Relaxed surfaces of CuZn3Ga4N16Ba16 (Pmmm)

Miller indices refer to the conventional cell with roughly a = 8.3 Å, b = 8.3 Å, c = 12.9 Å. A slab's termination, or an adsorbate's site, needn't be the most stable one. Unless it was free, the lattice is the bulk crystal's, which may come from another functional.

A (110) slab (32 Ba, 2 Cu, 8 Ga, 32 N and 6 Zn atoms), relaxed in r2SCAN+rVV10 with the first 40 atoms held:
80
Lattice="11.691 0 0 0 12.9119 0 0 0 25.1438" pbc="T T F"
Ga 8.478 6.456 10.829
Cu 0 0 11.114
Zn 5.845 0 11.114
N 5.845 1.808 11.114
N 0 1.858 11.114
Ba 2.866 1.958 11.104
Ba 8.825 1.958 11.123
Ba 5.845 4.342 11.114
Ba 0 4.506 11.114
N 2.881 4.688 11.061
N 2.881 8.224 11.061
Ba 0 8.406 11.114
Ba 5.845 8.57 11.114
Ba 2.866 10.954 11.104
Ba 8.825 10.954 11.123
N 0 11.053 11.114
N 5.845 11.104 11.114
N 8.81 4.688 11.166
N 8.81 8.224 11.166
Ga 3.213 6.456 11.398
Ga 5.558 6.456 13.745
Zn 2.92 0 14.036
Zn 8.765 0 14.036
N 2.92 1.812 14.036
N 8.765 1.821 14.036
Ba 11.678 1.958 13.98
Ba 2.92 4.357 14.036
Ba 8.765 4.484 14.036
N 11.635 4.688 13.995
N 11.635 8.224 13.995
Ba 8.765 8.428 14.036
Ba 2.92 8.555 14.036
Ba 11.678 10.954 13.98
N 2.92 11.1 14.036
N 8.765 11.09 14.036
Ba 5.852 1.958 14.093
N 5.895 4.688 14.078
N 5.895 8.224 14.078
Ba 5.852 10.954 14.093
Ga 0.281 6.456 14.327
Ba 8.756 4.323 8.14
Ga 11.645 6.456 8.094
Ba 8.756 8.589 8.14
Zn 2.942 0 8.214
Zn 8.748 0 8.244
Ba 2.997 4.41 8.24
N 11.652 4.699 8.238
N 11.652 8.213 8.238
Ba 2.997 8.502 8.24
N 2.933 1.829 8.333
N 8.767 1.824 8.328
Ba 5.845 2.038 8.262
N 5.74 4.655 8.323
N 5.74 8.257 8.323
Ba 5.845 10.874 8.262
N 2.933 11.083 8.333
N 8.767 11.088 8.328
Ba 0.024 1.994 8.356
Ba 0.024 10.918 8.356
Ga 6.203 6.456 8.529
Ga 2.586 6.456 16.633
Cu 5.857 0 16.805
N 11.667 1.82 16.798
N 5.862 1.876 16.774
N 3.001 4.654 16.822
N 3.001 8.258 16.822
N 5.862 11.036 16.774
N 11.667 11.092 16.798
Zn 11.686 0 16.879
Ba 2.993 2.004 16.905
Ba 8.663 2.007 16.899
Ba 5.767 4.415 16.94
N 8.813 4.699 16.9
N 8.813 8.213 16.9
Ba 5.767 8.497 16.94
Ba 2.993 10.908 16.905
Ba 8.663 10.905 16.899
Ba 0.024 4.296 17.004
Ga 8.817 6.456 17.044
Ba 0.024 8.616 17.004
